Relaxed crystal structures

Ti4SnO10 (P-1), relaxed in r2SCANh:
{"group": "P-1", "cell": {"a": 4.623, "b": 5.505, "c": 12.851, "alpha": 101.98, "beta": 90.06, "gamma": 90.04}, "sites": [["Ti", "1a", 0, 0, 0], ["Ti", "1e", 0.5, 0.5, 0], ["Ti", "2i", 0.0025, 0.5793, 0.4012], ["Ti", "2i", 0.4824, 0.9119, 0.5987], ["Ti", "2i", 0.4976, 0.2969, 0.1996], ["Sn", "2i", 0.0025, 0.7988, 0.2011], ["O", "2i", 0.1949, 0.346, 0.4625], ["O", "2i", 0.196, 0.1448, 0.6544], ["O", "2i", 0.2003, 0.5326, 0.2649], ["O", "2i", 0.1998, 0.7444, 0.0556], ["O", "2i", 0.1986, 0.9363, 0.8641], ["O", "2i", 0.3017, 0.248, 0.0624], ["O", "2i", 0.2983, 0.6487, 0.6613], ["O", "2i", 0.3082, 0.8441, 0.4604], ["O", "2i", 0.3181, 0.0451, 0.2626], ["O", "2i", 0.3171, 0.4444, 0.8607]]}

Ti16Sn3TeO40 (P1), relaxed in r2SCANh:
{"group": "P1", "cell": {"a": 7.191, "b": 7.237, "c": 12.908, "alpha": 99.1, "beta": 80.6, "gamma": 99.87}, "sites": [["Te", "1a", 0.1051, 0.9173, 0.2059], ["Sn", "1a", 0.8974, 0.0988, 0.7962], ["Sn", "1a", 0.6021, 0.4014, 0.2011], ["Sn", "1a", 0.3964, 0.5992, 0.7998], ["Ti", "1a", -0.0017, -0.0195, -0.005], ["Ti", "1a", 0.504, 0.523, 0.0045], ["Ti", "1a", 0.0021, 0.4776, 0.0008], ["Ti", "1a", 0.5069, 0.0102, -0.0038], ["Ti", "1a", 0.716, 0.3147, 0.406], ["Ti", "1a", 0.2979, 0.7181, 0.6015], ["Ti", "1a", 0.1921, 0.7895, 0.4049], ["Ti", "1a", 0.7844, 0.1845, 0.5935], ["Ti", "1a", 0.7921, 0.6845, 0.6043], ["Ti", "1a", 0.2177, 0.3093, 0.4065], ["Ti", "1a", 0.2874, 0.1971, 0.5988], ["Ti", "1a", 0.6944, 0.8068, 0.4037], ["Ti", "1a", 0.1035, 0.4085, 0.199], ["Ti", "1a", 0.9008, 0.5978, 0.8009], ["Ti", "1a", 0.6055, 0.908, 0.2024], ["Ti", "1a", 0.3974, 0.1082, 0.8041], ["O", "1a", 0.9259, 0.2696, 0.4618], ["O", "1a", 0.0747, 0.7282, 0.5416], ["O", "1a", 0.4274, 0.7695, 0.4643], ["O", "1a", 0.5761, 0.2291, 0.5361], ["O", "1a", 0.0252, 0.17, 0.6525], ["O", "1a", 0.9718, 0.8257, 0.362], ["O", "1a", 0.5251, 0.6708, 0.6557], ["O", "1a", 0.4773, 0.3316, 0.3461], ["O", "1a", 0.8344, 0.3645, 0.2646], ["O", "1a", 0.1662, 0.6331, 0.7347], ["O", "1a", 0.3263, 0.8695, 0.2655], ["O", "1a", 0.6647, 0.1339, 0.7343], ["O", "1a", 0.727, 0.4714, 0.0551], ["O", "1a", 0.2712, 0.5248, 0.9436], ["O", "1a", 0.2213, 0.9724, 0.0589], ["O", "1a", 0.7687, 0.0296, 0.9411], ["O", "1a", 0.6298, 0.5678, 0.8646], ["O", "1a", 0.3701, 0.4352, 0.1368], ["O", "1a", 0.1285, 0.0682, 0.8608], ["O", "1a", 0.8502, 0.9377, 0.1235], ["O", "1a", 0.0275, 0.2703, 0.0608], ["O", "1a", 0.9733, 0.7248, 0.9342], ["O", "1a", 0.5194, 0.7748, 0.062], ["O", "1a", 0.4692, 0.2218, 0.9373], ["O", "1a", 0.8235, 0.475, 0.6614], ["O", "1a", 0.1751, 0.5268, 0.3399], ["O", "1a", 0.3256, 0.9746, 0.6602], ["O", "1a", 0.6781, 0.0221, 0.3365], ["O", "1a", 0.7306, 0.573, 0.4621], ["O", "1a", 0.2703, 0.424, 0.5398], ["O", "1a", 0.2351, 0.0786, 0.4613], ["O", "1a", 0.7617, 0.9256, 0.5411], ["O", "1a", 0.1466, 0.1842, 0.2625], ["O", "1a", 0.8616, 0.817, 0.7372], ["O", "1a", 0.6389, 0.6838, 0.2622], ["O", "1a", 0.3632, 0.3187, 0.7372], ["O", "1a", 0.9349, 0.3784, 0.859], ["O", "1a", 0.0643, 0.6065, 0.1358], ["O", "1a", 0.4312, 0.8809, 0.8621], ["O", "1a", 0.5555, 0.1203, 0.1398]]}

Ti15Sn4OsO40 (P-1), relaxed in r2SCANh:
{"group": "P-1", "cell": {"a": 7.189, "b": 7.198, "c": 12.877, "alpha": 99.23, "beta": 80.79, "gamma": 99.98}, "sites": [["Os", "1c", 0, 0.5, 0], ["Ti", "1a", 0, 0, 0], ["Ti", "1e", 0.5, 0.5, 0], ["Ti", "1d", 0.5, 0, 0], ["Ti", "2i", 0.7116, 0.3027, 0.4047], ["Ti", "2i", 0.21, 0.7881, 0.4001], ["Ti", "2i", 0.7873, 0.7004, 0.5973], ["Ti", "2i", 0.2868, 0.1877, 0.6], ["Ti", "2i", 0.0999, 0.398, 0.2003], ["Ti", "2i", 0.6008, 0.8973, 0.1997], ["Sn", "2i", 0.6003, 0.3994, 0.2029], ["Sn", "2i", 0.1024, 0.9031, 0.2015], ["O", "2i", 0.9248, 0.2704, 0.4625], ["O", "2i", 0.4246, 0.7707, 0.4625], ["O", "2i", 0.0251, 0.1694, 0.6537], ["O", "2i", 0.5258, 0.6717, 0.6533], ["O", "2i", 0.8334, 0.3652, 0.2653], ["O", "2i", 0.3343, 0.867, 0.2655], ["O", "2i", 0.7296, 0.4719, 0.0559], ["O", "2i", 0.2279, 0.9699, 0.0552], ["O", "2i", 0.6283, 0.5672, 0.8646], ["O", "2i", 0.1313, 0.0694, 0.8644], ["O", "2i", 0.0287, 0.2701, 0.0655], ["O", "2i", 0.527, 0.7744, 0.0621], ["O", "2i", 0.824, 0.4737, 0.6602], ["O", "2i", 0.3243, 0.975, 0.6615], ["O", "2i", 0.7325, 0.5744, 0.4602], ["O", "2i", 0.232, 0.0764, 0.4611], ["O", "2i", 0.1381, 0.1824, 0.2635], ["O", "2i", 0.6367, 0.6809, 0.2624], ["O", "2i", 0.9337, 0.3788, 0.8558], ["O", "2i", 0.4364, 0.8808, 0.8606]]}

PdTi15Sn4O40 (P-1), relaxed in r2SCANh:
{"group": "P-1", "cell": {"a": 7.185, "b": 7.193, "c": 12.874, "alpha": 99.3, "beta": 80.74, "gamma": 100}, "sites": [["Pd", "1c", 0, 0.5, 0], ["Ti", "1a", 0, 0, 0], ["Ti", "1e", 0.5, 0.5, 0], ["Ti", "1d", 0.5, 0, 0], ["Ti", "2i", 0.7124, 0.3035, 0.4045], ["Ti", "2i", 0.2098, 0.7905, 0.4011], ["Ti", "2i", 0.7851, 0.7003, 0.5974], ["Ti", "2i", 0.2881, 0.1871, 0.6008], ["Ti", "2i", 0.1039, 0.3974, 0.2016], ["Ti", "2i", 0.5997, 0.8966, 0.1989], ["Sn", "2i", 0.6053, 0.3998, 0.2018], ["Sn", "2i", 0.1017, 0.9004, 0.2008], ["O", "2i", 0.9252, 0.2703, 0.4628], ["O", "2i", 0.4245, 0.7707, 0.462], ["O", "2i", 0.0256, 0.1706, 0.6544], ["O", "2i", 0.5248, 0.6715, 0.6541], ["O", "2i", 0.8349, 0.3646, 0.2664], ["O", "2i", 0.3335, 0.8654, 0.2647], ["O", "2i", 0.7267, 0.4716, 0.0559], ["O", "2i", 0.2276, 0.9708, 0.0554], ["O", "2i", 0.6267, 0.5674, 0.864], ["O", "2i", 0.1309, 0.068, 0.8642], ["O", "2i", 0.0284, 0.2724, 0.0649], ["O", "2i", 0.5273, 0.7757, 0.0624], ["O", "2i", 0.8239, 0.4741, 0.6609], ["O", "2i", 0.3249, 0.9748, 0.661], ["O", "2i", 0.7318, 0.5745, 0.4609], ["O", "2i", 0.2323, 0.0755, 0.4606], ["O", "2i", 0.1383, 0.1808, 0.2629], ["O", "2i", 0.637, 0.6813, 0.2629], ["O", "2i", 0.9356, 0.3824, 0.8572], ["O", "2i", 0.4365, 0.8813, 0.8604]]}

Ti15Sn4WO40 (P1), relaxed in r2SCANh:
{"group": "P1", "cell": {"a": 7.214, "b": 7.209, "c": 12.854, "alpha": 99.05, "beta": 81.03, "gamma": 99.91}, "sites": [["W", "1a", 0.7062, 0.2785, 0.4076], ["Ti", "1a", 0.7894, 0.2009, 0.5859], ["Sn", "1a", 0.1015, 0.9013, 0.201], ["Sn", "1a", 0.8945, 0.1016, 0.7982], ["Sn", "1a", 0.6068, 0.4012, 0.2003], ["Sn", "1a", 0.3966, 0.5993, 0.7994], ["Ti", "1a", 0.0091, -0.0106, -0.0062], ["Ti", "1a", 0.4962, 0.4853, -0.0024], ["Ti", "1a", 0.0019, 0.4857, 0.0047], ["Ti", "1a", 0.5062, 0.0039, -0.0016], ["Ti", "1a", 0.2825, 0.6905, 0.5956], ["Ti", "1a", 0.2191, 0.7965, 0.4007], ["Ti", "1a", 0.7875, 0.6947, 0.6073], ["Ti", "1a", 0.2167, 0.2953, 0.4028], ["Ti", "1a", 0.2795, 0.1917, 0.6057], ["Ti", "1a", 0.7182, 0.7865, 0.4031], ["Ti", "1a", 0.1048, 0.4037, 0.2065], ["Ti", "1a", 0.8978, 0.5977, 0.8036], ["Ti", "1a", 0.6021, 0.887, 0.1895], ["Ti", "1a", 0.4063, 0.094, 0.7932], ["O", "1a", 0.947, 0.2821, 0.459], ["O", "1a", 0.0764, 0.73, 0.5365], ["O", "1a", 0.4259, 0.7687, 0.4625], ["O", "1a", 0.5533, 0.2345, 0.5434], ["O", "1a", 0.0201, 0.17, 0.6543], ["O", "1a", 0.9741, 0.827, 0.3452], ["O", "1a", 0.5256, 0.6723, 0.6553], ["O", "1a", 0.4817, 0.3313, 0.3453], ["O", "1a", 0.8367, 0.3666, 0.267], ["O", "1a", 0.1652, 0.6324, 0.7348], ["O", "1a", 0.3354, 0.8689, 0.265], ["O", "1a", 0.6616, 0.1324, 0.7354], ["O", "1a", 0.7291, 0.4728, 0.0551], ["O", "1a", 0.2729, 0.5281, 0.9449], ["O", "1a", 0.2267, 0.9713, 0.0555], ["O", "1a", 0.7696, 0.0291, 0.9439], ["O", "1a", 0.6302, 0.566, 0.8634], ["O", "1a", 0.3722, 0.4325, 0.1355], ["O", "1a", 0.1273, 0.0682, 0.8644], ["O", "1a", 0.868, 0.9331, 0.1372], ["O", "1a", 0.0269, 0.276, 0.0626], ["O", "1a", 0.9721, 0.7273, 0.9359], ["O", "1a", 0.5276, 0.7748, 0.0617], ["O", "1a", 0.4724, 0.2247, 0.9385], ["O", "1a", 0.8236, 0.4768, 0.6595], ["O", "1a", 0.1821, 0.5285, 0.3365], ["O", "1a", 0.3209, 0.9733, 0.6626], ["O", "1a", 0.6774, 0.0328, 0.344], ["O", "1a", 0.7326, 0.5674, 0.4609], ["O", "1a", 0.2679, 0.4263, 0.54], ["O", "1a", 0.233, 0.0747, 0.4601], ["O", "1a", 0.7664, 0.9229, 0.5362], ["O", "1a", 0.1412, 0.1818, 0.2629], ["O", "1a", 0.8629, 0.8192, 0.738], ["O", "1a", 0.6373, 0.6841, 0.2633], ["O", "1a", 0.3571, 0.3175, 0.7396], ["O", "1a", 0.9358, 0.3814, 0.8613], ["O", "1a", 0.065, 0.619, 0.1402], ["O", "1a", 0.4335, 0.88, 0.8613], ["O", "1a", 0.5645, 0.1179, 0.1388]]}

Ti15Sn4MoO40 (P1), relaxed in r2SCANh:
{"group": "P1", "cell": {"a": 7.202, "b": 7.218, "c": 12.861, "alpha": 98.97, "beta": 80.96, "gamma": 99.89}, "sites": [["Mo", "1a", 0.7051, 0.2698, 0.4053], ["Ti", "1a", 0.7889, 0.1947, 0.5855], ["Sn", "1a", 0.1014, 0.9022, 0.2015], ["Sn", "1a", 0.8947, 0.1006, 0.7989], ["Sn", "1a", 0.6051, 0.399, 0.2009], ["Sn", "1a", 0.3966, 0.5993, 0.7996], ["Ti", "1a", 0.0052, -0.0185, -0.0075], ["Ti", "1a", 0.4956, 0.4856, -0.0024], ["Ti", "1a", -0.0008, 0.4916, 0.0026], ["Ti", "1a", 0.5015, 0.0063, -0.0039], ["Ti", "1a", 0.2841, 0.7003, 0.5966], ["Ti", "1a", 0.219, 0.8164, 0.4044], ["Ti", "1a", 0.7866, 0.6984, 0.6061], ["Ti", "1a", 0.2128, 0.3212, 0.3965], ["Ti", "1a", 0.2781, 0.2035, 0.5999], ["Ti", "1a", 0.7152, 0.777, 0.4016], ["Ti", "1a", 0.099, 0.3984, 0.1987], ["Ti", "1a", 0.8952, 0.5906, 0.797], ["Ti", "1a", 0.5996, 0.8857, 0.1866], ["Ti", "1a", 0.4027, 0.0947, 0.7893], ["O", "1a", 0.9457, 0.2778, 0.4639], ["O", "1a", 0.0768, 0.7315, 0.5372], ["O", "1a", 0.4269, 0.7702, 0.4624], ["O", "1a", 0.5585, 0.2344, 0.5466], ["O", "1a", 0.0203, 0.1705, 0.6555], ["O", "1a", 0.9744, 0.828, 0.3456], ["O", "1a", 0.5263, 0.6725, 0.6556], ["O", "1a", 0.4794, 0.3305, 0.3464], ["O", "1a", 0.8369, 0.3672, 0.2663], ["O", "1a", 0.1658, 0.6333, 0.7348], ["O", "1a", 0.3358, 0.8688, 0.2651], ["O", "1a", 0.6629, 0.1319, 0.7352], ["O", "1a", 0.7287, 0.4725, 0.0557], ["O", "1a", 0.2726, 0.5276, 0.9448], ["O", "1a", 0.2266, 0.9724, 0.056], ["O", "1a", 0.7701, 0.0285, 0.9444], ["O", "1a", 0.6307, 0.5659, 0.8636], ["O", "1a", 0.3723, 0.4322, 0.1357], ["O", "1a", 0.128, 0.067, 0.8643], ["O", "1a", 0.8679, 0.9331, 0.1373], ["O", "1a", 0.0271, 0.2789, 0.0634], ["O", "1a", 0.9731, 0.7254, 0.9374], ["O", "1a", 0.5268, 0.7732, 0.0607], ["O", "1a", 0.4731, 0.2253, 0.9385], ["O", "1a", 0.8251, 0.4771, 0.6613], ["O", "1a", 0.1801, 0.5279, 0.3371], ["O", "1a", 0.3217, 0.9736, 0.6614], ["O", "1a", 0.6774, 0.0315, 0.3434], ["O", "1a", 0.7341, 0.5691, 0.462], ["O", "1a", 0.2692, 0.4285, 0.5401], ["O", "1a", 0.2343, 0.0752, 0.4612], ["O", "1a", 0.7667, 0.9213, 0.5368], ["O", "1a", 0.1397, 0.1833, 0.2629], ["O", "1a", 0.863, 0.8186, 0.7379], ["O", "1a", 0.6374, 0.6831, 0.2633], ["O", "1a", 0.357, 0.3181, 0.7392], ["O", "1a", 0.9356, 0.3811, 0.8612], ["O", "1a", 0.0651, 0.6208, 0.1395], ["O", "1a", 0.4336, 0.8804, 0.861], ["O", "1a", 0.5638, 0.1165, 0.1387]]}

Ti15Sn4WO40 (P-1), relaxed in r2SCAN:
{"group": "P-1", "cell": {"a": 7.215, "b": 7.235, "c": 12.915, "alpha": 80.91, "beta": 80.85, "gamma": 80.03}, "sites": [["Ti", "1a", 0, 0, 0], ["Ti", "1c", 0, 0.5, 0], ["Ti", "1d", 0.5, 0, 0], ["Ti", "2i", 0.0993, 0.1031, 0.1975], ["Ti", "2i", 0.2074, 0.7138, 0.401], ["Ti", "2i", 0.2125, 0.1997, 0.3994], ["Ti", "2i", 0.2881, 0.8089, 0.5949], ["Ti", "2i", 0.2902, 0.3144, 0.5957], ["Ti", "2i", 0.3993, 0.3981, 0.7953], ["Sn", "2i", 0.0966, 0.6008, 0.204], ["Sn", "2i", 0.3976, 0.9042, 0.798], ["W", "1e", 0.5, 0.5, 0], ["O", "2i", 0.0264, 0.2258, 0.0628], ["O", "2i", 0.0266, 0.3283, 0.6518], ["O", "2i", 0.0639, 0.8793, 0.1396], ["O", "2i", 0.0746, 0.7714, 0.5377], ["O", "2i", 0.1306, 0.4332, 0.8643], ["O", "2i", 0.1365, 0.3195, 0.2621], ["O", "2i", 0.166, 0.8668, 0.7343], ["O", "2i", 0.1764, 0.9739, 0.3392], ["O", "2i", 0.2325, 0.4244, 0.4595], ["O", "2i", 0.2328, 0.5279, 0.0563], ["O", "2i", 0.2687, 0.0746, 0.5383], ["O", "2i", 0.2721, 0.9712, 0.9445], ["O", "2i", 0.3242, 0.5254, 0.6602], ["O", "2i", 0.333, 0.6335, 0.2648], ["O", "2i", 0.3626, 0.1829, 0.7362], ["O", "2i", 0.3686, 0.0681, 0.136], ["O", "2i", 0.4251, 0.7295, 0.4627], ["O", "2i", 0.4339, 0.6221, 0.8593], ["O", "2i", 0.4724, 0.2732, 0.9368], ["O", "2i", 0.4747, 0.1714, 0.3456]]}

Ti15Sn4WO40 (P1), relaxed in r2SCANh:
{"group": "P1", "cell": {"a": 9.277, "b": 5.516, "c": 12.852, "alpha": 101.77, "beta": 90.05, "gamma": 90.03}, "sites": [["W", "1a", 0.995, 0.5763, 0.4082], ["Ti", "1a", 0.9942, 0.4091, 0.5847], ["Ti", "1a", 0.4982, 0.5724, 0.3995], ["Ti", "1a", 0.4957, 0.4189, 0.5985], ["Ti", "1a", 1.0068, 1.0113, 1.0024], ["Ti", "1a", 0.4962, 0.9875, 0.9949], ["Ti", "1a", 0.2541, 0.5094, -0.0007], ["Ti", "1a", 0.7558, 0.511, -0.0016], ["Ti", "1a", 0.2427, 0.9223, 0.6021], ["Ti", "1a", 0.7393, 0.9128, 0.6059], ["Ti", "1a", 0.259, 0.0801, 0.3985], ["Ti", "1a", 0.7479, 0.0755, 0.4043], ["Ti", "1a", 0.2514, 0.294, 0.1987], ["Ti", "1a", 0.7422, 0.2894, 0.1897], ["Ti", "1a", 0.2402, 0.6946, 0.7917], ["Ti", "1a", 0.7556, 0.6922, 0.7985], ["Sn", "1a", 0.002, 0.7951, 0.2012], ["Sn", "1a", 0.5037, 0.7975, 0.2006], ["Sn", "1a", 0.9981, 0.2052, 0.7979], ["Sn", "1a", 0.4975, 0.2041, 0.8003], ["O", "1a", 0.1146, 0.332, 0.4591], ["O", "1a", 0.598, 0.344, 0.4624], ["O", "1a", 0.8958, 0.6854, 0.5442], ["O", "1a", 0.4022, 0.6499, 0.5358], ["O", "1a", 0.0974, 0.1446, 0.654], ["O", "1a", 0.5966, 0.1534, 0.6561], ["O", "1a", 0.903, 0.8541, 0.3466], ["O", "1a", 0.4052, 0.8477, 0.3443], ["O", "1a", 0.1017, 0.53, 0.2665], ["O", "1a", 0.6035, 0.5313, 0.2649], ["O", "1a", 0.898, 0.4707, 0.7355], ["O", "1a", 0.3978, 0.4681, 0.7349], ["O", "1a", 0.0996, 0.7434, 0.0553], ["O", "1a", 0.601, 0.7447, 0.0559], ["O", "1a", 0.9012, 0.2574, 0.9445], ["O", "1a", 0.3984, 0.2562, 0.945], ["O", "1a", 0.0984, 0.9381, 0.8635], ["O", "1a", 0.5971, 0.9378, 0.8649], ["O", "1a", 0.902, 0.0629, 0.1368], ["O", "1a", 0.4017, 0.0622, 0.1363], ["O", "1a", 0.1508, 0.2467, 0.0631], ["O", "1a", 0.651, 0.2465, 0.0624], ["O", "1a", 0.8488, 0.752, 0.9378], ["O", "1a", 0.349, 0.7511, 0.9392], ["O", "1a", 0.1497, 0.6502, 0.6603], ["O", "1a", 0.6468, 0.654, 0.662], ["O", "1a", 0.8569, 0.3596, 0.3445], ["O", "1a", 0.3543, 0.3432, 0.3371], ["O", "1a", 0.1523, 0.8346, 0.4599], ["O", "1a", 0.6523, 0.8445, 0.4617], ["O", "1a", 0.8431, 0.1645, 0.538], ["O", "1a", 0.3485, 0.1499, 0.5386], ["O", "1a", 0.1615, 0.0403, 0.262], ["O", "1a", 0.6617, 0.046, 0.2633], ["O", "1a", 0.8376, 0.9614, 0.7399], ["O", "1a", 0.3404, 0.9561, 0.7369], ["O", "1a", 0.1582, 0.4465, 0.8603], ["O", "1a", 0.6576, 0.4464, 0.8616], ["O", "1a", 0.8417, 0.5532, 0.1388], ["O", "1a", 0.3421, 0.5547, 0.1391]]}
